Relaxed surfaces of Se3Pb2Bi2Te2 (P-3m1)

Miller indices refer to the conventional cell with roughly a = 4.3 Å, c = 16.9 Å. A slab's termination, or an adsorbate's site, needn't be the most stable one. Unless it was free, the lattice is the bulk crystal's, which may come from another functional.

A (0001) slab (2 Bi, 2 Pb, 3 Se and 2 Te atoms), relaxed in r2SCAN+rVV10:
9
Lattice="4.3186 0 0 -2.1593 3.74 0 0 0 28.7699" pbc="T T F"
Te 2.159 1.247 7.232
Bi 0 0 8.964
Se 0 2.493 10.826
Pb 2.159 1.247 12.59
Se 0 0 14.385
Pb 0 2.493 16.179
Se 2.159 1.247 17.944
Bi 0 0 19.806
Te 0 2.493 21.538
